Relaxed structures: I41md NbP(101) on P213 CoSi(100)

3 cells of NbP(101) on 3 of CoSi(100), with [1-1-1] along [011]; the film is strained by +1.2% and −4.4% in the plane and +1.5% along its normal. The learned potential PET-MAD placed the film on the substrate, for up to three pairs of terminations. DFT then relaxed up to 6 Å on each side of the interface, with the rest of the substrate held and the rest of the film rigid, and the same atoms of each slab alone.

The interface (36 Co, 24 Nb, 24 P and 36 Si atoms), relaxed in r2SCAN+rVV10:
120
Lattice="4.3759 4.3759 0 -8.7518 4.3759 0 0 0 38.4" pbc="T T F"
Co 0.474 1.757 6.619
Si -1.705 2.561 6.553
Co -3.902 6.132 6.619
Co 0.474 6.132 6.619
Si -6.081 6.937 6.553
Si -1.705 6.937 6.553
Si -3.958 3.941 7.195
Si 0.418 3.941 7.195
Si -3.958 8.317 7.195
Co -6.108 4.793 7.428
Co -1.732 4.793 7.428
Co 2.644 4.793 7.428
Si -0.408 1.772 8.695
Co -2.637 2.651 8.707
Co 1.739 2.651 8.707
Si -4.784 6.148 8.695
Si -0.408 6.148 8.695
Co -2.637 7.027 8.707
Si -6.983 4.781 9.509
Si -2.607 4.781 9.509
Si 1.769 4.781 9.509
Co -4.836 3.902 9.588
Co -0.46 3.902 9.588
Co -4.836 8.278 9.588
Co 0.455 1.722 10.841
Co -3.921 6.098 10.841
Co 0.455 6.098 10.841
Si -1.78 2.591 10.882
Si -6.156 6.967 10.882
Si -1.78 6.967 10.882
Si -3.966 3.966 11.696
Si 0.41 3.966 11.696
Co -6.108 4.831 11.741
Co -1.732 4.832 11.741
Co 2.644 4.832 11.741
Si -3.966 8.342 11.696
Co -2.644 2.644 13.018
Co 1.732 2.644 13.018
Co -2.644 7.019 13.018
Si -0.41 1.778 13.064
Si -4.786 6.154 13.064
Si -0.41 6.154 13.064
Co -4.85 3.921 13.914
Co -0.443 3.909 13.921
Si -6.981 4.783 13.885
Si -2.604 4.786 13.867
Si 1.793 4.777 13.88
Co -4.832 8.283 13.95
Co 0.485 1.715 15.219
Si -1.748 2.578 15.234
Co -3.93 6.103 15.22
Co 0.466 6.09 15.172
Si -6.145 6.967 15.305
Si -1.792 6.98 15.261
Si -3.995 3.934 16.007
Si 0.45 3.959 16.047
Co -1.724 4.841 16.04
Co 2.669 4.836 16.143
Si -3.964 8.332 16.118
Co -6.14 4.798 16.166
Co -2.664 2.634 17.306
Si -0.391 1.791 17.534
Co 1.747 2.69 17.484
Si -4.831 6.144 17.514
Si -0.395 6.141 17.467
Co -2.674 6.997 17.494
Si -2.713 4.758 18.022
Co -0.508 3.931 18.125
Co -4.841 3.892 18.253
Co 3.898 4.035 18.319
Si 1.709 4.954 18.326
Si -7.016 4.742 18.426
P -2.783 6.202 19.787
P 2.831 3.099 19.906
P -0.023 4.585 20.044
Nb 0.578 2.141 20.171
Nb -2.41 3.717 20.288
Nb -5.176 5.205 20.367
Nb 2.106 5.096 21.106
Nb -0.777 6.654 21.147
Nb -3.771 8.06 21.081
P -1.044 2.661 22.124
P -3.927 4.162 22.196
P -6.896 5.578 22.161
P 3.385 4.01 22.988
P 0.472 5.48 22.987
P -2.457 6.94 22.975
Nb 1.05 3.139 23.52
Nb -1.847 4.606 23.531
Nb -4.781 6.067 23.537
Nb -1.798 1.572 24.322
Nb -4.724 3.025 24.33
Nb -7.644 4.484 24.331
P -0.6 3.499 25.422
P -3.517 4.957 25.422
P -6.434 6.416 25.422
P -0.548 0.455 26.211
P -3.465 1.914 26.211
P -6.382 3.372 26.211
Nb 1.511 3.967 26.77
Nb -1.407 5.426 26.77
Nb -4.324 6.885 26.77
Nb -1.352 2.38 27.572
Nb -4.269 3.839 27.572
Nb -7.186 5.297 27.572
P 2.782 2.867 28.639
P -0.135 4.326 28.639
P -3.052 5.785 28.639
P -0.1 1.28 29.493
P -3.018 2.738 29.493
P -5.935 4.197 29.493
Nb 1.952 4.754 30.031
Nb -0.966 6.212 30.031
Nb -3.883 7.671 30.031
Nb -0.877 3.276 30.687
Nb -3.794 4.735 30.687
Nb -6.712 6.194 30.687
P 3.247 3.478 31.93
P 0.33 4.937 31.93
P -2.588 6.396 31.93

The strained slab of I41md NbP(101) alone (24 Nb and 24 P atoms), relaxed in r2SCAN+rVV10:
48
Lattice="4.3759 4.3759 0 -8.7518 4.3759 0 0 0 25.6" pbc="T T F"
P 2.954 3.14 6.764
P 0.036 4.599 6.764
P -2.881 6.057 6.764
Nb 0.668 2.287 7.297
Nb -2.249 3.746 7.297
Nb -5.167 5.204 7.297
Nb 2.13 5.075 8.053
Nb -0.788 6.534 8.053
Nb -3.705 7.992 8.053
P -1.005 2.621 9.096
P -3.922 4.08 9.095
P -6.84 5.538 9.096
P 3.414 3.976 9.926
P 0.497 5.435 9.926
P -2.42 6.894 9.926
Nb 1.088 3.099 10.464
Nb -1.829 4.558 10.464
Nb -4.747 6.016 10.464
Nb -1.773 1.53 11.263
Nb -4.69 2.989 11.263
Nb -7.607 4.447 11.263
P -0.571 3.458 12.36
P -3.488 4.916 12.36
P -6.405 6.375 12.36
P -0.519 0.414 13.15
P -3.436 1.872 13.15
P -6.353 3.331 13.15
Nb 1.54 3.926 13.709
Nb -1.378 5.385 13.709
Nb -4.295 6.843 13.709
Nb -1.323 2.339 14.51
Nb -4.24 3.798 14.51
Nb -7.157 5.256 14.51
P 2.811 2.826 15.577
P -0.106 4.285 15.577
P -3.023 5.743 15.577
P -0.072 1.239 16.431
P -2.989 2.697 16.431
P -5.906 4.156 16.431
Nb 1.981 4.712 16.97
Nb -0.937 6.171 16.97
Nb -3.854 7.63 16.97
Nb -0.848 3.235 17.626
Nb -3.765 4.694 17.626
Nb -6.683 6.152 17.626
P 3.276 3.437 18.868
P 0.358 4.896 18.868
P -2.559 6.354 18.868

The interface (36 Co, 24 Nb, 24 P and 36 Si atoms), relaxed in r2SCAN+rVV10:
120
Lattice="4.3759 4.3759 0 -8.7518 4.3759 0 0 0 38.4" pbc="T T F"
Si -1.705 2.561 6.836
Si -6.081 6.937 6.836
Si -1.705 6.937 6.836
Co 0.474 1.757 6.903
Co -3.902 6.132 6.903
Co 0.474 6.132 6.903
Si -3.958 3.941 7.479
Si 0.418 3.941 7.479
Si -3.958 8.317 7.479
Co -6.108 4.793 7.712
Co -1.732 4.793 7.712
Co 2.644 4.793 7.712
Si -0.408 1.772 8.978
Co -2.637 2.651 8.991
Co 1.739 2.651 8.991
Si -4.784 6.148 8.978
Si -0.408 6.148 8.978
Co -2.637 7.027 8.991
Si -6.983 4.781 9.793
Si -2.607 4.781 9.793
Si 1.769 4.781 9.793
Co -4.836 3.902 9.872
Co -0.46 3.902 9.872
Co -4.836 8.278 9.872
Co 0.455 1.722 11.124
Co -3.921 6.098 11.124
Co 0.455 6.098 11.124
Si -1.78 2.591 11.165
Si -6.156 6.967 11.165
Si -1.78 6.967 11.165
Si -3.966 3.966 11.979
Si 0.41 3.966 11.979
Co -6.108 4.831 12.025
Co -1.732 4.832 12.025
Co 2.644 4.832 12.025
Si -3.966 8.342 11.979
Si -0.41 1.778 13.348
Co -2.644 2.644 13.302
Co 1.732 2.644 13.302
Si -4.786 6.154 13.348
Si -0.41 6.154 13.348
Co -2.644 7.019 13.302
Co -4.827 3.916 14.21
Co -0.449 3.909 14.213
Co 3.912 3.919 14.214
Si -6.967 4.787 14.165
Si -2.59 4.776 14.156
Si 1.778 4.782 14.169
Co 0.469 1.722 15.492
Si -1.768 2.578 15.55
Co -3.904 6.103 15.461
Co 0.462 6.082 15.498
Si -1.761 6.964 15.514
Si 2.607 2.606 15.567
Si -3.961 3.964 16.335
Si -3.955 8.358 16.331
Si 0.407 3.909 16.363
Co -1.743 4.784 16.373
Co 2.632 4.841 16.445
Co -6.068 4.851 16.414
Co -2.617 7.047 17.594
Co 1.763 2.627 17.736
Co -2.708 2.674 17.726
Si -0.496 6.15 17.727
Si -4.702 6.157 17.755
Si -0.398 1.745 17.858
Co -0.512 3.878 18.519
Si 1.494 4.9 18.473
Co -4.764 8.297 18.542
Co -4.821 3.929 18.563
Si -7.02 4.794 18.563
Si -2.571 4.895 18.568
P -3.535 2.688 19.93
P 2.514 3.899 20.134
P -5.083 5.454 20.121
P -0.629 2.674 20.58
P -3.702 8.325 20.627
P -2.148 5.411 20.745
Nb 0.311 4.884 21.156
Nb 1.658 1.879 21.28
Nb -5.62 3.356 21.296
Nb -2.536 3.341 22.12
Nb -4.006 6.263 22.15
Nb 3.307 4.887 22.182
P 1.352 3.62 23.163
P -5.949 5.041 23.169
P -0.109 6.501 23.156
P -1.433 2.12 24.038
P -2.898 5.002 24.003
P -4.356 7.939 24.014
Nb 0.895 1.524 24.535
Nb -0.566 4.435 24.538
Nb -2.03 7.331 24.541
Nb -3.382 2.904 25.339
Nb 2.453 4.363 25.339
Nb -4.84 5.822 25.339
P 0.52 3.165 26.433
P -6.773 4.624 26.433
P -0.938 6.082 26.433
P -2.329 1.63 27.234
P -3.788 4.548 27.234
P -5.247 7.465 27.234
Nb 0.017 1.04 27.741
Nb -1.442 3.957 27.741
Nb -2.9 6.874 27.741
Nb -4.223 2.449 28.633
Nb 1.612 3.907 28.633
Nb -5.682 5.366 28.633
P -0.363 2.678 29.578
P -7.656 4.136 29.578
P -1.821 5.595 29.578
P -4.574 4.119 30.62
P 1.26 5.577 30.62
P -6.033 7.036 30.62
Nb -0.725 0.643 30.954
Nb -2.184 3.561 30.954
Nb -3.643 6.478 30.954
Nb 0.606 3.391 31.634
Nb -6.688 4.849 31.634
Nb -0.853 6.308 31.634

The strained slab of I41md NbP(101) alone (24 Nb and 24 P atoms), relaxed in r2SCAN+rVV10:
48
Lattice="4.3759 4.3759 0 -8.7518 4.3759 0 0 0 25.6" pbc="T T F"
P -3.448 2.573 6.993
P 2.387 4.032 6.992
P -4.907 5.49 6.992
P -0.55 2.483 7.741
P -7.844 3.942 7.742
P -2.009 5.401 7.742
Nb 1.811 1.925 8.243
Nb -5.482 3.384 8.243
Nb 0.353 4.843 8.243
Nb -2.455 3.317 9.079
Nb 3.38 4.776 9.079
Nb -3.914 6.234 9.079
P 1.434 3.565 10.159
P -5.859 5.024 10.159
P -0.024 6.482 10.159
P -1.366 2.051 11.005
P -2.825 4.969 11.005
P -4.283 7.886 11.005
Nb 0.97 1.465 11.541
Nb -0.489 4.383 11.541
Nb -1.947 7.3 11.541
Nb -3.294 2.862 12.341
Nb 2.54 4.32 12.341
Nb -4.753 5.779 12.341
P 0.608 3.123 13.435
P -6.685 4.581 13.435
P -0.851 6.04 13.435
P -2.242 1.588 14.236
P -3.7 4.505 14.236
P -5.159 7.422 14.236
Nb 0.104 0.997 14.743
Nb -1.354 3.914 14.743
Nb -2.813 6.832 14.743
Nb -4.135 2.406 15.635
Nb 1.699 3.865 15.635
Nb -5.594 5.323 15.635
P -0.275 2.635 16.58
P -7.568 4.094 16.58
P -1.734 5.552 16.58
P -4.487 4.076 17.622
P 1.348 5.535 17.622
P -5.945 6.993 17.622
Nb -0.638 0.601 17.956
Nb -2.097 3.518 17.956
Nb -3.555 6.435 17.956
Nb 0.693 3.348 18.636
Nb -6.6 4.806 18.636
Nb -0.766 6.265 18.636
